Relaxed structures: Fm-3m Pt(100) on I-42d AgInS2(110)

12 cells of Pt(100) on 2 of AgInS2(110), with [011] along [1-10]; the film is strained by +0.9% and −0.4% in the plane and −0.3% along its normal. The learned potential PET-MAD placed the film on the substrate, for up to three pairs of terminations. DFT then relaxed up to 6 Å on each side of the interface, with the rest of the substrate held and the rest of the film rigid, and the same atoms of each slab alone.

The interface (Ag22In22Pt72S44), relaxed in r2SCAN+rVV10:
160
Lattice="4.9448 6.6801 0 -9.0245 6.6801 0 0 0 46.08" pbc="T T F"
S -6.695 7.445 6.645
S 0.29 7.445 6.645
S -2.084 4.124 7.159
S -4.124 10.804 7.159
In -8.59 6.461 7.656
In -1.606 6.461 7.656
Ag -6.331 9.622 7.695
Ag 0.654 9.622 7.695
Ag -5.825 6.828 8.921
Ag 1.16 6.828 8.921
In -1.015 3.222 9.177
S -3.261 7.445 9.171
S 3.724 7.445 9.171
In -3.055 9.902 9.177
S 1.252 4.226 9.287
S -0.788 10.906 9.287
S -2.163 4.103 11.207
S -4.202 10.783 11.207
In -4.512 3.355 11.256
In 2.472 3.355 11.256
Ag -2.015 6.637 11.274
S -6.621 7.553 11.268
S 0.363 7.553 11.268
Ag -4.055 13.317 11.274
Ag -1.02 3.34 13.331
S -5.615 4.209 13.289
S 1.37 4.209 13.289
In -5.532 6.68 13.331
In 1.452 6.68 13.331
Ag -3.06 10.02 13.331
S -3.193 7.481 13.374
S 3.791 7.481 13.374
In 0 0 15.409
Ag -4.512 3.34 15.409
Ag 2.472 3.34 15.409
In -2.04 6.68 15.409
S -6.686 7.481 15.367
S 0.299 7.481 15.367
S -2.123 4.209 15.452
S -4.163 10.889 15.452
S -1.103 0.869 17.445
S -3.143 7.549 17.445
In -1.02 3.34 17.487
S 1.319 4.141 17.529
Ag -5.532 6.68 17.487
Ag 1.452 6.68 17.487
In -3.06 10.02 17.487
S -0.721 10.821 17.529
S -2.173 4.141 19.522
S -4.213 10.821 19.522
Ag 0 0 19.565
In -4.512 3.34 19.565
In 2.472 3.34 19.565
Ag -2.04 6.68 19.565
S -6.635 7.549 19.607
S 0.35 7.549 19.607
Ag -1.02 3.34 21.643
S -5.615 4.209 21.6
S 1.37 4.209 21.6
In -5.532 6.68 21.643
In 1.452 6.68 21.643
Ag -3.06 10.02 21.643
S -3.193 7.481 21.685
S 3.791 7.481 21.685
Ag 0.505 9.84 23.552
S -4.287 10.883 23.636
Ag 2.368 3.237 23.736
In -2.047 6.589 23.679
In 4.933 6.666 23.713
S -6.664 7.402 23.744
S -2.14 4.136 23.775
S 0.312 7.346 23.788
S -3.394 7.422 25.601
In -3.179 9.89 25.601
S 1.243 4.396 25.678
S -0.782 10.478 25.667
S -0.918 0.88 25.798
In -0.981 3.337 25.846
Ag -5.758 6.335 25.869
Ag 0.496 6.759 26.407
S -4.301 11.166 27.374
Ag 0.792 1.091 27.613
Ag -2.076 6.865 27.608
In 2.356 3.576 27.739
S -2.5 4.108 27.693
In -0.462 9.243 27.784
S 2.25 7.213 28.423
S -5.75 6.239 28.46
Pt -3.205 2.642 29.444
Pt 0.111 7.044 29.381
Pt -1.504 4.933 29.584
Pt -6.129 8.27 29.551
Pt -4.375 10.41 29.562
Pt 0.597 3.204 29.717
Pt -2.247 8.801 29.716
Pt -0.918 0.968 29.808
Pt -5.495 4.319 29.783
Pt 2.328 5.364 29.778
Pt -7.746 5.971 29.779
Pt -3.847 6.609 29.763
Pt -1.875 6.832 31.602
Pt -0.217 9.057 31.624
Pt -6.392 10.154 31.645
Pt -1.308 2.964 31.696
Pt -3.493 4.573 31.662
Pt 0.314 5.186 31.666
Pt 1.964 7.422 31.697
Pt -8.066 7.958 31.719
Pt -4.179 8.55 31.69
Pt -2.499 10.7 31.749
Pt -4.713 12.352 31.717
Pt -5.792 6.307 31.778
Pt 2.296 5.45 33.634
Pt -3.83 6.563 33.649
Pt 0.047 7.118 33.637
Pt -2.179 8.758 33.647
Pt -1.001 0.986 33.659
Pt -3.245 2.664 33.662
Pt 0.671 3.227 33.654
Pt -5.472 4.319 33.664
Pt -1.591 4.901 33.653
Pt -7.747 6.001 33.684
Pt -6.111 8.243 33.686
Pt -4.463 10.446 33.671
Pt -1.284 2.937 35.607
Pt -3.54 4.607 35.607
Pt 0.364 5.164 35.607
Pt -5.796 6.277 35.607
Pt -1.892 6.834 35.607
Pt 2.013 7.391 35.607
Pt -8.052 7.947 35.607
Pt -4.148 8.504 35.607
Pt -0.244 9.061 35.607
Pt -6.404 10.174 35.607
Pt -2.5 10.731 35.607
Pt -4.756 12.401 35.607
Pt -0.98 0.989 37.56
Pt -3.236 2.659 37.56
Pt 0.669 3.215 37.56
Pt -5.492 4.329 37.56
Pt -1.587 4.885 37.56
Pt 2.317 5.442 37.56
Pt -7.748 5.999 37.56
Pt -3.843 6.555 37.56
Pt 0.061 7.112 37.56
Pt -6.1 8.225 37.56
Pt -2.195 8.782 37.56
Pt -4.451 10.452 37.56
Pt -1.284 2.938 39.466
Pt -3.54 4.608 39.466
Pt 0.365 5.165 39.466
Pt -5.796 6.278 39.466
Pt -1.892 6.835 39.466
Pt 2.013 7.391 39.466
Pt -8.052 7.948 39.466
Pt -4.148 8.505 39.466
Pt -0.243 9.062 39.466
Pt -6.404 10.175 39.466
Pt -2.499 10.732 39.466
Pt -4.756 12.402 39.466

The strained slab of Fm-3m Pt(100) alone (Pt72), relaxed in r2SCAN+rVV10:
72
Lattice="4.9448 6.6801 0 -9.0245 6.6801 0 0 0 23.04" pbc="T T F"
Pt -0.973 0.97 6.689
Pt -3.229 2.64 6.689
Pt 0.675 3.196 6.689
Pt -5.486 4.31 6.689
Pt -1.581 4.866 6.689
Pt 2.323 5.423 6.688
Pt -7.742 5.98 6.689
Pt -3.837 6.537 6.689
Pt 0.067 7.093 6.689
Pt -6.093 8.206 6.689
Pt -2.189 8.763 6.689
Pt -4.445 10.433 6.689
Pt -1.277 2.918 8.604
Pt -3.533 4.588 8.604
Pt 0.371 5.145 8.604
Pt -5.789 6.258 8.604
Pt -1.885 6.815 8.604
Pt 2.019 7.372 8.604
Pt -8.045 7.928 8.604
Pt -4.141 8.485 8.604
Pt -0.237 9.042 8.604
Pt -6.397 10.155 8.604
Pt -2.493 10.712 8.604
Pt -4.749 12.382 8.604
Pt -0.974 0.97 10.546
Pt -3.23 2.64 10.546
Pt 0.675 3.196 10.546
Pt -5.486 4.31 10.546
Pt -1.581 4.866 10.546
Pt 2.323 5.423 10.546
Pt -7.742 5.98 10.546
Pt -3.838 6.536 10.546
Pt 0.067 7.093 10.546
Pt -6.094 8.207 10.546
Pt -2.189 8.763 10.546
Pt -4.446 10.433 10.546
Pt -1.278 2.918 12.495
Pt -3.534 4.588 12.495
Pt 0.371 5.144 12.495
Pt -5.79 6.258 12.495
Pt -1.886 6.814 12.495
Pt 2.019 7.371 12.495
Pt -8.046 7.928 12.495
Pt -4.142 8.485 12.495
Pt -0.237 9.041 12.495
Pt -6.398 10.155 12.495
Pt -2.493 10.711 12.495
Pt -4.75 12.381 12.495
Pt -0.973 0.969 14.448
Pt -3.229 2.639 14.448
Pt 0.675 3.196 14.448
Pt -5.485 4.309 14.448
Pt -1.581 4.866 14.448
Pt 2.323 5.422 14.448
Pt -7.742 5.979 14.448
Pt -3.837 6.536 14.448
Pt 0.067 7.092 14.448
Pt -6.093 8.206 14.448
Pt -2.189 8.763 14.448
Pt -4.445 10.433 14.448
Pt -1.277 2.918 16.354
Pt -3.533 4.589 16.354
Pt 0.371 5.145 16.354
Pt -5.79 6.259 16.354
Pt -1.885 6.815 16.354
Pt 2.019 7.372 16.354
Pt -8.046 7.929 16.354
Pt -4.141 8.485 16.354
Pt -0.237 9.042 16.354
Pt -6.397 10.155 16.354
Pt -2.493 10.712 16.354
Pt -4.749 12.382 16.354
